Relaxed crystal structures

InAlTe2 (I-42d), relaxed in r2SCAN+rVV10:
{"group": "I-42d", "cell": {"a": 7.775, "c": 8.699}, "sites": [["Al", "4a", 0, 0, 0], ["In", "4b", 0, 0, 0.5], ["Te", "8d", 0.178, 0.25, 0.125]]}

CsInTe2 (I-42d), relaxed in r2SCAN+rVV10:
{"group": "I-42d", "cell": {"a": 8.574, "c": 9.23}, "sites": [["In", "4a", 0, 0, 0], ["Cs", "4b", 0, 0, 0.5], ["Te", "8d", 0.1609, 0.25, 0.125]]}

InAlS2 (I-42d), relaxed in r2SCAN:
{"group": "I-42d", "cell": {"a": 6.874, "c": 8.403}, "sites": [["Al", "4a", 0, 0, 0], ["In", "4b", 0, 0, 0.5], ["S", "8d", 0.1491, 0.25, 0.125]]}
